Relaxed structures: Zn2Si2As3Sb

In Zn2Si2As3Sb, one Sb atom in 4 was replaced by Se or Bi. All runs used one cell of 32 atoms, in which the atoms and the lattice relaxed.

Se substituting for Sb in Zn2Si2As3Sb (C2), 1 in 4, relaxed in r2SCAN (VASP):
32
Lattice="-2.5298 5.6587 5.1603 -2.5298 -5.6587 5.1603 12.4312 0 0.0406" pbc="T T T"
Zn 10.458 -0.019 0.718
As 2.496 -1.309 1.369
As 8.616 1.447 1.437
Si 6.808 0.072 2.144
As -1.229 -1.385 2.557
As 4.941 1.467 2.61
Si 9.3 -2.671 3.201
Si 3.069 0.153 3.165
Si 9.232 2.947 3.197
As 1.276 1.57 3.811
As 7.463 -1.353 3.933
Zn -0.549 0.027 4.426
Zn 5.533 2.887 4.527
Zn 5.633 -2.887 4.556
Sb -2.53 -4.147 5.16
Sb 3.686 -1.295 5.181
Sb -2.53 1.51 5.16
Se 3.686 4.552 5.181
Zn 1.738 -2.887 5.805
Zn 1.838 2.887 5.834
Zn 7.92 0.027 5.935
As -0.091 -1.353 6.428
As 6.096 1.57 6.55
Si -1.929 -2.671 7.16
Si 4.303 0.153 7.196
Si -1.86 2.947 7.164
As 8.601 -1.385 7.804
As 2.431 1.467 7.751
Si 0.563 0.072 8.217
As -1.244 1.447 8.924
As 4.876 -1.309 8.992
Zn -3.087 -0.019 9.643

Se substituting for Sb in Zn2Si2As3Sb (C2), 1 in 4, relaxed in PBEsol (VASP):
32
Lattice="-2.5467 5.6877 5.1283 -2.5467 -5.6877 5.1283 12.4093 0 -0.0109" pbc="T T T"
Zn 10.464 -0.027 0.686
As 2.482 -1.324 1.322
As 8.626 1.464 1.336
Si 6.786 0.119 2.026
As 4.917 1.482 2.548
As -1.209 -1.382 2.576
Si 9.287 -2.682 3.119
Si 3.047 0.152 3.114
Si 9.198 2.953 3.132
As 7.422 -1.352 3.789
As 1.248 1.561 3.789
Zn 5.617 -2.863 4.478
Zn -0.541 0.022 4.453
Zn 5.545 2.874 4.456
Sb -2.547 -4.165 5.128
Sb 3.658 -1.306 5.123
Sb -2.547 1.492 5.128
Se 3.658 4.508 5.123
Zn 1.699 -2.863 5.768
Zn 7.857 0.022 5.793
Zn 1.771 2.874 5.79
As -0.106 -1.352 6.457
As 6.068 1.561 6.456
Si -1.971 -2.682 7.126
Si 4.269 0.152 7.131
Si -1.882 2.953 7.114
As 8.525 -1.382 7.669
As 2.399 1.482 7.697
Si 0.53 0.119 8.219
As 4.834 -1.324 8.923
As -1.311 1.464 8.909
Zn -3.148 -0.027 9.56

Bi substituting for Sb in Zn2Si2As3Sb (C2), 1 in 4, relaxed in r2SCAN (VASP):
32
Lattice="-2.5749 5.7246 5.1522 -2.5749 -5.7246 5.1522 12.5115 0 -0.0285" pbc="T T T"
Zn 10.53 0.015 0.655
As 2.432 -1.33 1.358
Si 6.878 0.156 2.01
As 11.206 -1.394 2.537
As 4.972 1.462 2.551
Si 9.32 -2.707 3.118
Si 3.075 0.152 3.129
Si 9.342 3.024 3.111
As 1.231 -4.187 3.777
As 7.491 -1.329 3.786
As 1.224 1.515 3.768
Zn 5.739 2.81 4.43
Zn 5.656 -2.849 4.454
Zn -0.615 -0.002 4.451
Sb 3.681 -1.308 5.138
Bi 3.681 4.339 5.138
Sb -2.575 -4.171 5.152
Sb -2.575 1.56 5.152
Zn 1.706 -2.849 5.822
Zn 7.977 -0.002 5.825
Zn 1.623 2.81 5.846
As 6.131 -4.187 6.499
As -0.129 -1.329 6.49
As 6.138 1.515 6.508
Si 4.287 0.152 7.147
Si -1.958 -2.707 7.157
Si -1.981 3.024 7.165
As -3.844 -1.394 7.738
As 2.39 1.462 7.724
Si 0.484 0.156 8.266
As 4.929 -1.33 8.918
Zn -3.168 0.015 9.621

Bi substituting for Sb in Zn2Si2As3Sb (C2), 1 in 4, relaxed in PBEsol (VASP):
32
Lattice="-2.5681 5.7094 5.1377 -2.5681 -5.7094 5.1377 12.4881 0 -0.0237" pbc="T T T"
Zn 10.506 0.018 0.66
As 2.431 -1.321 1.345
Si 6.863 0.15 2.004
As 11.183 -1.377 2.535
As 4.965 1.47 2.547
Si 9.302 -2.698 3.118
Si 3.073 0.151 3.126
Si 9.328 3.018 3.107
As 1.227 -4.177 3.776
As 7.47 -1.324 3.794
As 1.217 1.512 3.768
Zn 5.652 -2.849 4.446
Zn -0.611 0.002 4.437
Zn 5.743 2.8 4.419
Sb -2.568 -4.171 5.138
Sb 3.676 -1.321 5.126
Sb -2.568 1.548 5.138
Bi 3.676 4.307 5.126
Zn 1.7 -2.849 5.806
Zn 7.963 0.002 5.815
Zn 1.609 2.8 5.833
As 6.125 -4.177 6.476
As -0.118 -1.324 6.458
As 6.135 1.512 6.484
Si -1.95 -2.698 7.134
Si 4.279 0.151 7.125
Si -1.976 3.018 7.145
As -3.831 -1.377 7.717
As 2.387 1.47 7.705
Si 0.489 0.15 8.248
As 4.921 -1.321 8.907
Zn -3.154 0.018 9.592
